Relaxed point defects in RhPS (P213)

Each is one defect in a periodic cell, named by the atoms that it adds and removes. Nearby atoms may have rearranged, and its site needn't be the most stable one. Unless it was free, the lattice is the bulk crystal's, which may come from another functional.

One interstitial S atom (P16Rh16S17, charge -1, atomic moments summing to 0.9 μB), loosely relaxed in r2SCAN+rVV10:
49
Lattice="5.6494 -5.6494 -5.6494 5.6494 5.6494 -5.6494 5.6494 -5.6494 5.6494" pbc="T T T"
P 9.112 -2.213 -7.899
S 10.653 0.534 -7.866
S 11.945 -2.205 -6.306
P 7.858 0.611 -6.315
P 13.586 -4.964 -6.181
Rh 8.532 -2.883 -5.741
Rh 8.509 2.755 -5.7
Rh 11.312 -5.596 -5.551
P 10.691 -3.429 -5.044
S 9.098 -0.636 -5.033
S 6.242 -1.212 -4.141
P 6.297 -6.292 -3.5
P 11.927 -6.282 -3.461
S 7.908 -3.486 -3.496
S 13.503 -3.458 -3.464
S 7.891 2.215 -3.451
Rh 5.483 -3.032 -2.974
Rh 11.304 -2.778 -2.91
Rh 5.65 2.871 -2.904
Rh 8.464 -5.673 -2.832
Rh 14.102 -5.713 -2.814
Rh 8.616 0.116 -2.697
S 10.668 -4.971 -2.309
P 6.603 -0.524 -2.336
P 9.126 -7.833 -2.235
P 3.459 -2.234 -2.206
P 9.145 -2.18 -2.228
S 4.965 0.76 -2.107
S 11.95 -7.908 -0.785
P 7.835 -5.012 -0.68
S 6.186 -2.229 -0.676
S 11.941 -2.216 -0.657
P 2.242 0.595 -0.678
Rh 11.273 -5.579 -0.189
Rh 8.542 -8.481 -0.051
Rh 8.504 -2.857 -0.085
Rh 5.688 -5.654 -0.012
Rh 0.078 0.001 -0.031
P 10.671 -9.187 0.504
S 9.092 -6.249 0.538
P 5.011 -3.52 0.608
P 10.68 -3.461 0.568
S 9.129 -0.655 0.603
S 3.463 -0.645 0.602
P 6.343 -6.288 2.14
S 7.881 -3.461 2.139
Rh 5.654 -2.809 2.736
Rh 8.494 -5.717 2.797
S 5.198 -5.018 3.386

One interstitial S atom (P16Rh16S17, charge -3, atomic moments summing to 0.9 μB), loosely relaxed in r2SCAN+rVV10:
49
Lattice="5.6494 -5.6494 -5.6494 5.6494 5.6494 -5.6494 5.6494 -5.6494 5.6494" pbc="T T T"
P 11.942 -0.646 -9.155
P 9.118 -2.206 -7.89
S 10.651 0.526 -7.876
S 11.95 -2.207 -6.304
P 7.86 0.613 -6.316
P 13.578 -4.967 -6.18
Rh 8.53 -2.884 -5.743
Rh 8.498 2.749 -5.693
Rh 11.317 -5.577 -5.551
P 10.689 -3.424 -5.037
S 9.097 -0.637 -5.032
S 6.218 -1.22 -4.134
P 11.932 -6.282 -3.472
S 7.911 -3.481 -3.476
S 13.51 -3.428 -3.453
S 7.886 2.22 -3.441
Rh 5.471 -3.054 -2.992
Rh 11.307 -2.77 -2.908
Rh 5.646 2.878 -2.896
Rh 8.458 -5.671 -2.835
Rh 14.099 -5.717 -2.808
Rh 8.613 0.124 -2.695
S 10.666 -4.978 -2.316
P 6.609 -0.537 -2.328
P 9.128 -7.83 -2.237
P 3.49 -2.2 -2.178
P 9.152 -2.178 -2.224
S 4.976 0.748 -2.117
S 11.95 -7.906 -0.793
P 7.837 -5.013 -0.677
S 6.195 -2.243 -0.682
S 11.94 -2.218 -0.652
P 2.243 0.595 -0.682
Rh 11.284 -5.573 -0.199
Rh 8.509 -2.863 -0.073
Rh 8.545 -8.485 -0.05
Rh 5.688 -5.656 -0.018
Rh 0.076 0.002 -0.046
P 10.674 -9.193 0.495
S 9.094 -6.253 0.543
P 5.009 -3.525 0.597
P 10.684 -3.469 0.573
S 9.124 -0.665 0.604
S 3.462 -0.648 0.599
P 6.341 -6.292 2.132
S 7.882 -3.452 2.145
Rh 5.654 -2.81 2.727
Rh 8.467 -5.716 2.794
S 5.194 -5.018 3.377

Rh in place of one P atom (P15Rh17S16, charge +2, atomic moments summing to 1.8 μB), relaxed in r2SCAN+rVV10:
48
Lattice="5.6494 -5.6494 -5.6494 5.6494 5.6494 -5.6494 5.6494 -5.6494 5.6494" pbc="T T T"
Rh 11.289 -2.764 -8.479
Rh 8.457 -0.012 -8.436
P 9.111 -2.178 -7.848
P 13.513 -4.993 -6.255
S 6.295 -2.173 -6.259
S 11.945 -2.165 -6.255
P 7.867 0.64 -6.258
P 7.875 -5.013 -6.25
S 6.268 3.48 -6.238
Rh 8.53 -2.839 -5.676
Rh 5.701 -5.595 -5.593
Rh 11.354 -5.602 -5.602
Rh 5.696 0.053 -5.606
S 9.115 -6.261 -5
P 5.051 -3.429 -5.022
P 10.728 -3.44 -5.037
S 9.109 -0.609 -5.033
P 5.06 2.206 -4.982
S 7.811 -3.428 -3.491
P 11.943 -6.261 -3.443
P 6.29 -6.24 -3.418
S 13.547 -3.438 -3.443
P 6.249 -0.574 -3.448
S 7.86 2.232 -3.423
Rh 11.362 -2.784 -2.88
Rh 11.286 -8.419 -2.845
Rh 5.628 -2.763 -2.845
Rh 2.817 -0.018 -2.767
Rh 8.401 0.012 -2.802
Rh 8.474 -5.638 -2.745
P 9.128 -7.827 -2.175
S 5.039 -4.989 -2.186
S 10.723 -5.008 -2.186
Rh 9.098 -2.276 -2.207
P 3.44 -2.186 -2.172
S 5.037 0.66 -2.18
P 7.854 -5.037 -0.565
S 6.276 -2.175 -0.594
Rh 8.534 -8.486 -0.022
Rh 2.869 -2.85 -0.003
Rh 5.69 -5.594 0.053
Rh 8.52 -2.89 0.066
S 9.118 -6.275 0.644
P 5.043 -3.431 0.64
S 9.122 -0.612 0.61
P 6.302 -6.245 2.209
S 7.865 -3.45 2.257
S 5.036 -5.024 3.464

Rh in place of one P atom (P15Rh17S16, charge +4), relaxed in r2SCAN+rVV10:
48
Lattice="5.6494 -5.6494 -5.6494 5.6494 5.6494 -5.6494 5.6494 -5.6494 5.6494" pbc="T T T"
Rh 11.29 -2.76 -8.47
Rh 8.453 -0.009 -8.447
P 9.109 -2.173 -7.854
P 7.891 -5.012 -6.251
S 6.306 -2.176 -6.275
P 13.529 -4.969 -6.238
S 11.941 -2.162 -6.247
P 7.872 0.645 -6.249
S 6.254 3.48 -6.244
Rh 8.523 -2.845 -5.679
Rh 5.708 -5.605 -5.588
Rh 11.366 -5.611 -5.604
Rh 5.685 0.055 -5.621
S 9.127 -6.253 -4.996
P 5.053 -3.425 -5.036
P 10.733 -3.446 -5.039
S 9.097 -0.614 -5.033
P 5.077 2.214 -4.968
P 11.952 -6.264 -3.454
S 7.788 -3.441 -3.545
P 6.221 -0.571 -3.462
P 6.292 -6.239 -3.404
S 13.557 -3.437 -3.436
S 7.862 2.236 -3.404
Rh 11.365 -2.787 -2.864
Rh 11.288 -8.414 -2.848
Rh 5.66 -2.768 -2.85
Rh 2.812 -0.017 -2.766
Rh 8.367 -0.018 -2.78
Rh 8.488 -5.584 -2.731
P 9.131 -7.823 -2.171
S 5.037 -4.99 -2.182
S 10.742 -5.01 -2.182
Rh 9.072 -2.33 -2.242
P 3.447 -2.185 -2.164
S 5.034 0.661 -2.179
P 7.837 -5.039 -0.56
S 6.259 -2.173 -0.595
Rh 8.54 -8.467 -0.017
Rh 2.866 -2.853 0.012
Rh 5.675 -5.592 0.058
Rh 8.538 -2.888 0.051
P 5.053 -3.433 0.643
S 9.142 -0.617 0.584
S 9.109 -6.268 0.652
P 6.284 -6.248 2.218
S 7.865 -3.454 2.259
S 5.031 -5.027 3.473

Rh in place of one P atom (P15Rh17S16, charge -2, atomic moments summing to 1.7 μB), loosely relaxed in r2SCAN+rVV10:
48
Lattice="5.6494 -5.6494 -5.6494 5.6494 5.6494 -5.6494 5.6494 -5.6494 5.6494" pbc="T T T"
Rh 11.281 -2.755 -8.497
Rh 8.468 -0.027 -8.43
P 9.102 -2.195 -7.831
P 13.499 -5.008 -6.277
S 11.939 -2.183 -6.258
P 7.87 0.638 -6.263
S 6.273 3.461 -6.265
P 7.864 -5.004 -6.248
S 6.288 -2.184 -6.246
Rh 8.526 -2.844 -5.671
Rh 5.696 -5.599 -5.6
Rh 11.344 -5.598 -5.6
Rh 5.694 0.049 -5.6
S 9.102 -6.259 -5.015
P 5.058 -3.435 -5.008
P 10.714 -3.437 -5.009
S 9.089 -0.609 -5.003
P 5.042 2.205 -5.006
S 7.848 2.287 -3.46
P 11.935 -6.266 -3.434
P 6.29 -6.236 -3.431
S 13.589 -3.464 -3.448
S 7.892 -3.39 -3.401
P 6.267 -0.589 -3.437
P 11.935 -0.638 -3.435
Rh 11.414 -2.835 -2.882
Rh 11.274 -8.437 -2.831
Rh 8.453 -5.655 -2.771
Rh 5.628 -2.762 -2.848
Rh 2.797 -0.025 -2.763
Rh 8.36 0.116 -2.821
P 9.113 -7.813 -2.191
S 5.047 -5.001 -2.189
S 10.701 -4.999 -2.199
P 3.472 -2.198 -2.192
Rh 9.181 -2.105 -2.151
S 10.656 0.607 -2.195
S 5.024 0.656 -2.194
P 7.864 -5.017 -0.589
S 6.294 -2.196 -0.583
Rh 8.542 -8.507 -0.031
Rh 2.873 -2.837 -0.025
Rh 5.699 -5.603 0.057
Rh 8.517 -2.911 0.092
S 9.108 -6.282 0.634
P 5.041 -3.434 0.649
S 9.106 -0.638 0.604
S 7.857 -3.455 2.266

Rh in place of one P atom (P15Rh17S16, charge -4), relaxed in r2SCAN+rVV10:
48
Lattice="5.6494 -5.6494 -5.6494 5.6494 5.6494 -5.6494 5.6494 -5.6494 5.6494" pbc="T T T"
Rh 11.274 -2.753 -8.505
Rh 8.467 -0.033 -8.433
P 9.095 -2.196 -7.831
S 11.934 -2.197 -6.258
P 7.866 0.642 -6.27
P 7.862 -5.001 -6.242
S 6.286 -2.185 -6.244
Rh 8.521 -2.842 -5.675
Rh 5.701 -5.594 -5.598
Rh 11.339 -5.602 -5.602
Rh 5.687 0.045 -5.605
S 9.097 -6.258 -5.021
P 5.061 -3.435 -5.005
P 10.71 -3.443 -5.002
S 9.073 -0.612 -4.989
P 5.048 2.199 -5.016
S 7.851 2.321 -3.468
P 11.942 -6.28 -3.444
P 6.299 -6.231 -3.428
S 13.6 -3.477 -3.447
S 7.933 -3.328 -3.358
P 11.935 -0.657 -3.432
P 6.257 -0.592 -3.443
Rh 5.62 -2.751 -2.85
Rh 11.43 -2.85 -2.87
Rh 11.268 -8.446 -2.83
Rh 8.46 -5.641 -2.773
Rh 2.792 -0.027 -2.756
Rh 8.31 0.162 -2.838
P 9.118 -7.803 -2.187
S 5.054 -5.012 -2.184
S 10.711 -5.002 -2.21
P 3.471 -2.209 -2.194
S 10.622 0.552 -2.19
S 5.013 0.662 -2.201
Rh 9.224 -2.004 -2.12
P 7.866 -5.012 -0.591
S 6.297 -2.214 -0.577
S 11.905 -2.197 -0.629
P 7.839 0.638 -0.638
Rh 8.542 -8.518 -0.034
Rh 2.886 -2.837 -0.027
Rh 5.705 -5.615 0.062
Rh 8.543 -2.923 0.099
S 9.102 -6.284 0.634
S 9.125 -0.661 0.569
P 5.039 -3.449 0.664
S 7.848 -3.46 2.265

Rh in place of one P atom (P15Rh17S16, charge +3, atomic moments summing to 1 μB), relaxed in r2SCAN+rVV10:
48
Lattice="5.6494 -5.6494 -5.6494 5.6494 5.6494 -5.6494 5.6494 -5.6494 5.6494" pbc="T T T"
Rh 11.292 -2.76 -8.475
Rh 8.447 -0.014 -8.442
P 9.11 -2.179 -7.848
P 7.878 -5.019 -6.252
S 6.297 -2.175 -6.264
S 11.94 -2.164 -6.25
P 7.876 0.645 -6.25
P 13.512 -4.985 -6.248
S 6.267 3.48 -6.241
Rh 8.526 -2.848 -5.677
Rh 5.699 -5.596 -5.594
Rh 11.359 -5.603 -5.606
Rh 5.697 0.052 -5.611
S 9.123 -6.257 -5
P 5.046 -3.427 -5.034
P 10.724 -3.447 -5.045
S 9.107 -0.615 -5.039
P 5.064 2.206 -4.986
P 11.944 -6.268 -3.454
S 7.781 -3.415 -3.516
P 6.242 -0.567 -3.45
P 6.288 -6.238 -3.409
S 13.549 -3.438 -3.44
S 7.863 2.24 -3.416
Rh 11.365 -2.791 -2.881
Rh 11.294 -8.419 -2.848
Rh 5.639 -2.778 -2.85
Rh 2.82 -0.018 -2.766
Rh 8.384 -0.001 -2.794
Rh 8.483 -5.595 -2.734
P 9.133 -7.823 -2.176
S 5.033 -4.991 -2.179
S 10.739 -5.011 -2.183
Rh 9.09 -2.31 -2.224
P 3.44 -2.183 -2.166
S 5.036 0.663 -2.181
P 7.849 -5.038 -0.556
S 6.28 -2.178 -0.595
Rh 8.535 -8.476 -0.024
Rh 2.872 -2.846 0.004
Rh 5.683 -5.593 0.063
Rh 8.529 -2.885 0.072
S 9.12 -6.269 0.65
P 5.043 -3.428 0.644
S 9.132 -0.616 0.591
P 6.304 -6.247 2.221
S 7.865 -3.457 2.266
S 5.032 -5.03 3.47

Rh in place of one P atom (P15Rh17S16, charge +1, atomic moments summing to 0.9 μB), relaxed in r2SCAN+rVV10:
48
Lattice="5.6494 -5.6494 -5.6494 5.6494 5.6494 -5.6494 5.6494 -5.6494 5.6494" pbc="T T T"
Rh 11.285 -2.77 -8.485
Rh 8.458 -0.015 -8.433
P 9.109 -2.183 -7.844
P 13.51 -4.992 -6.256
S 6.291 -2.173 -6.254
S 11.947 -2.167 -6.262
P 7.867 0.639 -6.26
P 7.873 -5.01 -6.247
S 6.269 3.478 -6.246
Rh 8.531 -2.835 -5.672
Rh 5.701 -5.592 -5.592
Rh 11.352 -5.596 -5.6
Rh 5.699 0.058 -5.603
S 9.113 -6.268 -5.005
S 14.76 -6.26 -5.031
P 5.055 -3.425 -5.013
P 10.722 -3.434 -5.037
S 9.109 -0.608 -5.026
P 5.048 2.209 -4.994
P 11.936 -6.262 -3.435
P 6.286 -6.247 -3.425
S 7.85 -3.455 -3.436
S 13.549 -3.437 -3.441
P 6.256 -0.578 -3.447
S 7.853 2.227 -3.434
Rh 11.366 -2.788 -2.902
Rh 11.282 -8.429 -2.839
Rh 8.462 -5.665 -2.767
Rh 5.637 -2.754 -2.843
Rh 2.814 -0.023 -2.768
Rh 8.404 0.034 -2.8
P 9.121 -7.83 -2.179
S 5.044 -4.99 -2.19
S 10.711 -5.004 -2.193
P 3.457 -2.19 -2.178
Rh 9.117 -2.235 -2.183
S 5.036 0.656 -2.183
P 7.86 -5.029 -0.578
S 6.28 -2.172 -0.589
Rh 8.535 -8.493 -0.021
Rh 5.696 -5.591 0.05
Rh 2.868 -2.849 -0.011
Rh 8.5 -2.88 0.075
S 9.115 -6.273 0.638
P 5.039 -3.43 0.64
P 6.303 -6.252 2.203
S 7.864 -3.45 2.259
S 5.037 -5.026 3.461

Rh in place of one P atom (P15Rh17S16, charge -1, atomic moments summing to 0.9 μB), loosely relaxed in r2SCAN+rVV10:
48
Lattice="5.6494 -5.6494 -5.6494 5.6494 5.6494 -5.6494 5.6494 -5.6494 5.6494" pbc="T T T"
Rh 11.28 -2.757 -8.493
Rh 8.462 -0.023 -8.428
P 9.103 -2.193 -7.829
P 13.502 -5.002 -6.27
S 11.943 -2.176 -6.262
P 7.87 0.637 -6.257
S 6.267 3.465 -6.262
P 7.866 -5.006 -6.247
S 6.292 -2.18 -6.246
Rh 8.533 -2.844 -5.664
Rh 5.696 -5.6 -5.599
Rh 11.345 -5.599 -5.599
Rh 5.696 0.051 -5.598
S 9.105 -6.265 -5.013
P 5.059 -3.433 -5.004
P 10.717 -3.439 -5.026
S 9.095 -0.605 -5.003
P 5.035 2.206 -4.999
S 7.841 2.279 -3.462
P 11.936 -6.268 -3.432
P 6.289 -6.241 -3.428
S 13.572 -3.45 -3.443
S 7.915 -3.412 -3.398
P 6.275 -0.584 -3.433
Rh 11.384 -2.833 -2.902
Rh 11.278 -8.433 -2.834
Rh 8.462 -5.666 -2.769
Rh 5.645 -2.761 -2.835
Rh 2.804 -0.023 -2.769
Rh 8.378 0.12 -2.811
P 9.112 -7.824 -2.19
S 5.048 -4.999 -2.189
S 10.703 -5.013 -2.199
P 3.472 -2.196 -2.196
Rh 9.168 -2.125 -2.164
S 10.664 0.613 -2.194
S 5.03 0.654 -2.188
P 7.859 -5.027 -0.59
S 6.285 -2.186 -0.584
Rh 8.542 -8.504 -0.027
Rh 2.866 -2.838 -0.027
Rh 5.697 -5.6 0.055
Rh 8.495 -2.909 0.071
S 9.111 -6.278 0.635
P 5.035 -3.435 0.644
S 9.096 -0.628 0.617
P 6.29 -6.279 2.207
S 7.861 -3.451 2.259

Rh in place of one P atom (P15Rh17S16, charge -3, atomic moments summing to 2.6 μB), loosely relaxed in r2SCAN+rVV10:
48
Lattice="5.6494 -5.6494 -5.6494 5.6494 5.6494 -5.6494 5.6494 -5.6494 5.6494" pbc="T T T"
Rh 11.279 -2.756 -8.505
Rh 8.472 -0.036 -8.434
P 9.097 -2.201 -7.819
S 11.942 -2.178 -6.268
P 7.87 0.637 -6.269
P 7.862 -5.006 -6.243
S 6.286 -2.183 -6.241
Rh 8.532 -2.848 -5.662
Rh 5.691 -5.601 -5.605
Rh 11.345 -5.592 -5.605
Rh 5.691 0.054 -5.604
S 9.102 -6.259 -5.014
P 5.06 -3.436 -5.006
P 10.72 -3.429 -5.015
S 9.084 -0.608 -5.003
P 5.022 2.211 -5.016
S 13.609 -3.478 -3.453
S 7.843 2.286 -3.466
P 11.934 -6.264 -3.434
P 6.289 -6.236 -3.434
S 7.908 -3.381 -3.384
P 6.277 -0.592 -3.439
Rh 11.439 -2.821 -2.918
Rh 11.264 -8.434 -2.824
Rh 8.449 -5.656 -2.771
Rh 5.633 -2.762 -2.844
Rh 2.797 -0.03 -2.753
Rh 8.374 0.118 -2.831
P 9.105 -7.809 -2.194
S 5.047 -5.005 -2.192
S 10.707 -4.981 -2.209
P 3.478 -2.203 -2.198
S 10.653 0.612 -2.2
S 5.028 0.655 -2.199
Rh 9.203 -2.111 -2.113
P 7.863 -5.007 -0.586
S 6.3 -2.198 -0.58
S 11.915 -2.191 -0.634
P 7.853 0.639 -0.639
Rh 8.547 -8.512 -0.034
Rh 2.872 -2.837 -0.031
Rh 5.699 -5.599 0.055
Rh 8.476 -2.916 0.131
S 9.104 -6.284 0.634
S 9.098 -0.65 0.599
P 5.038 -3.43 0.652
P 6.284 -6.285 2.207
S 7.842 -3.464 2.313

Rh in place of one S atom (P16Rh17S15, charge +1), relaxed in r2SCAN+rVV10:
48
Lattice="5.6494 -5.6494 -5.6494 5.6494 5.6494 -5.6494 5.6494 -5.6494 5.6494" pbc="T T T"
P 9.097 -2.185 -7.939
S 11.906 -2.203 -6.274
P 7.836 0.615 -6.3
S 6.273 3.457 -6.258
P 7.85 -5.016 -6.241
Rh 8.52 -2.819 -5.792
Rh 14.139 -2.884 -5.717
Rh 8.48 2.766 -5.683
Rh 5.686 -5.61 -5.608
Rh 11.314 -5.628 -5.623
Rh 5.663 0.028 -5.64
S 9.092 -0.647 -5.094
P 10.655 -3.454 -5.044
P 11.911 -6.291 -3.471
S 13.493 -3.452 -3.464
P 6.184 -0.644 -3.487
P 11.911 -0.633 -3.461
S 7.832 2.124 -3.458
P 6.287 -6.257 -3.439
Rh 7.863 -3.31 -3.442
Rh 5.512 -2.756 -2.851
Rh 11.272 -2.804 -2.857
Rh 8.384 -0.162 -2.856
Rh 5.608 2.842 -2.874
Rh 14.083 -5.684 -2.824
Rh 8.475 -5.743 -2.744
P 9.087 -7.947 -2.223
S 10.679 -5.059 -2.209
S 5.019 -5.018 -2.212
P 3.368 -2.195 -2.196
S 5.011 0.632 -2.209
S 10.653 0.596 -2.218
P 9.187 -2.293 -2.123
S 11.906 -7.842 -0.652
P 7.832 0.585 -0.652
P 7.84 -5.046 -0.632
S 6.232 -2.195 -0.629
Rh 5.671 -5.624 0.021
Rh 8.513 -2.873 -0.04
P 10.672 -9.095 0.612
S 9.078 -6.297 0.604
P 5.014 -3.463 0.605
P 10.675 -3.458 0.615
S 3.44 -0.646 0.627
S 9.095 -0.635 0.603
S 7.836 -3.453 2.193
Rh 5.603 -2.816 2.77
Rh 8.42 -5.69 2.856

Rh in place of one S atom (P16Rh17S15, charge +3, atomic moments summing to 1.9 μB), relaxed in r2SCAN+rVV10:
48
Lattice="5.6494 -5.6494 -5.6494 5.6494 5.6494 -5.6494 5.6494 -5.6494 5.6494" pbc="T T T"
P 9.109 -2.166 -7.932
S 11.922 -2.188 -6.272
P 7.844 0.615 -6.291
S 6.286 3.46 -6.257
P 7.859 -5.022 -6.221
Rh 8.535 -2.842 -5.75
Rh 14.15 -2.863 -5.707
Rh 8.505 2.772 -5.69
Rh 5.692 -5.61 -5.608
Rh 11.34 -5.619 -5.613
Rh 5.677 0.034 -5.629
P 10.691 -3.461 -5.067
S 9.111 -0.632 -5.085
P 5.039 -3.447 -5.032
P 11.913 -6.284 -3.453
S 13.503 -3.437 -3.46
P 6.201 -0.634 -3.475
S 7.835 2.156 -3.467
P 6.28 -6.267 -3.448
Rh 7.915 -3.289 -3.389
Rh 11.264 -2.784 -2.856
Rh 5.619 2.845 -2.87
Rh 8.467 -5.723 -2.779
Rh 14.086 -5.67 -2.815
Rh 5.556 -2.795 -2.833
Rh 8.407 -0.115 -2.843
Rh 2.798 -0.028 -2.794
P 9.106 -7.93 -2.214
S 5.031 -5.02 -2.204
S 10.684 -5.044 -2.206
P 3.383 -2.178 -2.201
S 5.027 0.634 -2.202
S 10.676 0.619 -2.215
P 9.228 -2.169 -2.087
S 11.927 -7.841 -0.63
P 7.845 -5.037 -0.62
S 6.249 -2.186 -0.606
P 7.853 0.612 -0.642
Rh 5.679 -5.612 0.024
Rh 8.516 -2.854 -0.04
S 9.091 -6.282 0.604
P 5.034 -3.455 0.624
P 10.683 -3.453 0.612
S 3.461 -0.654 0.626
S 9.104 -0.621 0.608
P 6.278 -6.266 2.193
S 7.852 -3.442 2.208
Rh 5.619 -2.804 2.785

Rh in place of one S atom (P16Rh17S15, charge +5, atomic moments summing to 1.8 μB), relaxed in r2SCAN+rVV10:
48
Lattice="5.6494 -5.6494 -5.6494 5.6494 5.6494 -5.6494 5.6494 -5.6494 5.6494" pbc="T T T"
P 11.906 -0.637 -9.112
P 9.112 -2.172 -7.935
S 6.276 -2.195 -6.277
S 11.916 -2.193 -6.276
P 7.843 0.617 -6.286
S 6.305 3.449 -6.268
P 7.878 -5.019 -6.211
Rh 8.52 -2.854 -5.736
Rh 14.139 -2.859 -5.701
Rh 8.511 2.779 -5.687
Rh 5.697 -5.619 -5.623
Rh 11.341 -5.62 -5.613
Rh 5.668 0.032 -5.627
P 10.688 -3.463 -5.072
S 9.112 -0.629 -5.09
S 13.503 -3.446 -3.461
P 6.195 -0.628 -3.472
S 7.838 2.162 -3.467
P 11.898 -6.286 -3.449
Rh 7.927 -3.265 -3.36
Rh 11.261 -2.781 -2.859
Rh 5.617 2.844 -2.873
Rh 8.448 -5.688 -2.783
Rh 14.084 -5.678 -2.812
Rh 5.564 -2.828 -2.835
Rh 8.407 -0.119 -2.849
P 9.1 -7.922 -2.211
S 5.037 -5.022 -2.213
S 10.689 -5.045 -2.203
P 3.373 -2.182 -2.2
S 5.027 0.63 -2.198
P 9.26 -2.135 -2.085
P 7.833 -5.036 -0.596
S 6.254 -2.191 -0.6
P 7.852 0.617 -0.648
Rh 8.517 -2.843 -0.052
Rh 5.678 -5.616 0.024
P 10.681 -9.096 0.605
S 9.093 -6.277 0.605
P 5.042 -3.461 0.626
P 10.688 -3.451 0.607
S 3.464 -0.655 0.621
S 9.105 -0.615 0.612
P 6.276 -6.269 2.191
S 7.857 -3.449 2.203
Rh 5.62 -2.801 2.79
Rh 8.443 -5.686 2.852
S 5.03 -5.024 3.43

Rh in place of one S atom (P16Rh17S15, charge -3), loosely relaxed in r2SCAN+rVV10:
48
Lattice="5.6494 -5.6494 -5.6494 5.6494 5.6494 -5.6494 5.6494 -5.6494 5.6494" pbc="T T T"
P 9.113 -2.179 -7.935
S 10.644 0.652 -7.852
P 7.879 -4.984 -6.251
S 11.92 -2.202 -6.271
P 7.848 0.628 -6.283
Rh 8.526 -2.793 -5.791
Rh 14.174 -2.91 -5.683
Rh 8.481 2.793 -5.67
Rh 5.722 -5.583 -5.588
Rh 11.33 -5.616 -5.623
Rh 5.678 0.038 -5.624
S 9.075 -0.625 -5.06
S 9.107 -6.28 -5.011
P 5.06 -3.42 -5
P 10.643 -3.435 -5.044
Rh 7.69 -3.707 -3.628
P 11.909 -6.29 -3.456
P 11.902 -0.642 -3.457
P 6.332 -6.205 -3.412
S 13.481 -3.438 -3.423
P 6.253 -0.634 -3.447
S 7.853 2.161 -3.443
Rh 11.225 -2.814 -2.889
Rh 5.621 2.887 -2.901
Rh 14.084 -5.675 -2.825
Rh 5.51 -2.733 -2.826
Rh 8.422 -0.081 -2.807
Rh 8.493 -5.862 -2.685
P 8.927 -2.357 -2.369
P 9.127 -7.958 -2.176
S 10.657 -5.05 -2.209
P 3.377 -2.18 -2.177
S 10.67 0.596 -2.205
S 5.019 0.66 -2.219
P 7.838 -5.05 -0.662
S 11.915 -7.824 -0.638
S 6.247 -2.197 -0.626
S 11.898 -2.185 -0.635
P 7.861 0.596 -0.636
Rh 8.487 -2.921 -0.08
Rh 5.666 -5.615 0.029
S 9.087 -6.288 0.629
P 5.014 -3.45 0.622
P 10.665 -3.441 0.595
S 9.109 -0.639 0.591
S 7.878 -3.427 2.17
Rh 5.62 -2.829 2.784
Rh 8.417 -5.678 2.87

Rh in place of one S atom (P16Rh17S15, charge +2, atomic moments summing to 1 μB), relaxed in r2SCAN+rVV10:
48
Lattice="5.6494 -5.6494 -5.6494 5.6494 5.6494 -5.6494 5.6494 -5.6494 5.6494" pbc="T T T"
P 9.115 -2.167 -7.935
S 11.921 -2.191 -6.267
P 7.85 0.625 -6.289
S 6.288 3.465 -6.25
P 7.859 -5.017 -6.236
Rh 8.531 -2.829 -5.778
Rh 14.15 -2.867 -5.711
Rh 8.499 2.778 -5.676
Rh 5.697 -5.604 -5.606
Rh 11.331 -5.618 -5.614
Rh 5.679 0.038 -5.63
S 9.112 -0.636 -5.089
P 10.682 -3.447 -5.037
P 5.041 2.201 -5.026
P 11.92 -6.279 -3.463
S 13.513 -3.437 -3.456
P 6.2 -0.631 -3.479
S 7.844 2.151 -3.458
P 6.289 -6.255 -3.441
Rh 7.875 -3.29 -3.435
Rh 11.285 -2.791 -2.851
Rh 5.623 2.85 -2.863
Rh 8.477 -5.706 -2.751
Rh 14.094 -5.671 -2.812
Rh 5.539 -2.784 -2.844
Rh 8.408 -0.141 -2.846
Rh 2.792 -0.028 -2.791
P 9.103 -7.93 -2.216
S 5.026 -5.016 -2.202
S 10.694 -5.043 -2.199
P 3.381 -2.177 -2.187
S 5.028 0.638 -2.198
S 10.671 0.609 -2.214
P 9.209 -2.239 -2.11
S 11.921 -7.834 -0.642
P 7.852 -5.033 -0.612
S 6.248 -2.188 -0.616
P 7.847 0.6 -0.645
Rh 5.687 -5.613 0.028
Rh 8.523 -2.862 -0.03
P 10.687 -9.093 0.61
S 9.096 -6.286 0.607
P 5.03 -3.454 0.617
S 3.455 -0.639 0.631
S 9.106 -0.623 0.61
P 6.279 -6.271 2.193
S 7.853 -3.44 2.205
Rh 5.617 -2.802 2.778

Rh in place of one S atom (P16Rh17S15, charge +4, atomic moments summing to 1 μB), relaxed in r2SCAN+rVV10:
48
Lattice="5.6494 -5.6494 -5.6494 5.6494 5.6494 -5.6494 5.6494 -5.6494 5.6494" pbc="T T T"
P 11.919 -0.626 -9.114
P 9.112 -2.161 -7.939
S 6.281 -2.189 -6.271
S 11.924 -2.197 -6.28
P 7.841 0.612 -6.293
S 6.288 3.454 -6.262
P 7.858 -5.023 -6.212
Rh 8.533 -2.846 -5.76
Rh 14.148 -2.858 -5.697
Rh 8.505 2.772 -5.681
Rh 5.698 -5.619 -5.62
Rh 11.342 -5.619 -5.611
Rh 5.671 0.033 -5.627
P 10.685 -3.454 -5.068
S 9.112 -0.633 -5.089
P 5.056 -3.461 -5.045
S 13.507 -3.434 -3.455
P 6.205 -0.627 -3.471
S 7.833 2.157 -3.463
P 11.902 -6.29 -3.442
Rh 7.911 -3.294 -3.381
Rh 11.269 -2.782 -2.86
Rh 5.616 2.849 -2.877
Rh 8.454 -5.712 -2.776
Rh 14.088 -5.667 -2.821
Rh 5.547 -2.811 -2.833
Rh 8.407 -0.115 -2.849
Rh 2.803 -0.027 -2.789
P 9.104 -7.932 -2.207
S 5.039 -5.015 -2.213
S 10.683 -5.043 -2.204
P 3.372 -2.174 -2.187
S 5.03 0.636 -2.198
S 10.675 0.617 -2.22
P 9.239 -2.163 -2.105
P 7.844 -5.033 -0.596
S 6.251 -2.189 -0.603
P 7.852 0.618 -0.64
Rh 5.685 -5.617 0.024
Rh 8.507 -2.848 -0.046
S 9.095 -6.277 0.608
P 5.029 -3.454 0.629
P 10.683 -3.455 0.601
S 3.463 -0.655 0.626
S 9.106 -0.618 0.603
P 6.281 -6.266 2.194
S 7.857 -3.441 2.206
Rh 5.617 -2.806 2.79
